Relaxed structures: P42/mnm MoO2(100) on R-3m CuInO2(11-20)

5 cells of MoO2(100) on 2 of CuInO2(11-20), with [011] along [1-100]; the film is strained by +4.5% and −4.7% in the plane and +0.6% along its normal. The learned potential PET-MAD placed the film on the substrate, for up to three pairs of terminations. DFT then relaxed up to 6 Å on each side of the interface, with the rest of the substrate held and the rest of the film rigid, and the same atoms of each slab alone.

The strained slab of P42/mnm MoO2(100) alone (25 Mo and 50 O atoms), relaxed in r2SCAN+rVV10:
75
Lattice="5.7145 0 0 -1.9048 11.572 0 0 0 25.6" pbc="T T F"
O 3.057 0.255 6.58
O -0.011 4.808 6.63
O 4.122 7.218 6.646
O 0.834 2.123 7.069
O 1.989 9.056 7.058
Mo 2.373 1.39 7.935
Mo 1.881 10.743 7.947
Mo 0.631 3.779 8.01
Mo -0.63 6.125 7.992
Mo 3.451 8.258 8.008
O 2.47 3.233 8.705
O 3.678 10.118 8.701
O 4.174 0.906 8.823
O 1.073 5.526 8.842
O -0.448 7.88 8.835
O 1.295 0.828 9.341
O 3.895 5.481 9.289
O 0.821 10.166 9.339
O -0.443 3.182 9.418
O 2.356 7.74 9.441
Mo 5.307 1.33 10.394
Mo 3.569 3.846 10.4
Mo 2.263 5.937 10.421
Mo 0.593 8.462 10.43
Mo -0.898 10.683 10.41
O 3.54 2.032 11.332
O 1.932 4.296 11.437
O 0.498 6.668 11.358
O -1.087 8.961 11.41
O 3.123 11.24 11.408
O 0.668 1.998 11.834
O 4.796 4.355 11.837
O 1.783 8.964 11.842
O 3.337 6.631 11.859
O 0.251 11.274 11.859
Mo 2.33 1.424 12.868
Mo 0.806 3.739 12.868
Mo -0.718 6.053 12.868
Mo 3.473 8.367 12.868
Mo 1.949 10.682 12.868
O 3.991 0.825 13.921
O 2.467 3.139 13.921
O 0.944 5.453 13.921
O -0.58 7.768 13.921
O 3.61 10.082 13.921
O 1.132 0.845 14.331
O -0.392 3.159 14.331
O 3.799 5.473 14.331
O 2.275 7.788 14.331
O 0.751 10.102 14.331
Mo 5.167 1.426 15.3
Mo 3.643 3.74 15.3
Mo 2.12 6.054 15.3
Mo 0.596 8.369 15.3
Mo -0.928 10.683 15.3
O 3.5 2.021 16.415
O 1.976 4.336 16.415
O 0.452 6.65 16.415
O -1.072 8.964 16.415
O 3.119 11.279 16.415
O 0.581 1.961 16.917
O 4.771 4.275 16.917
O 3.247 6.59 16.917
O 1.723 8.904 16.917
O 0.2 11.218 16.917
Mo 2.341 1.42 17.733
Mo 0.817 3.734 17.733
Mo -0.706 6.048 17.733
Mo 3.484 8.363 17.733
Mo 1.96 10.677 17.733
O 3.297 0.401 19.029
O 1.773 2.715 19.029
O 0.249 5.029 19.029
O 4.44 7.344 19.029
O 2.916 9.658 19.029
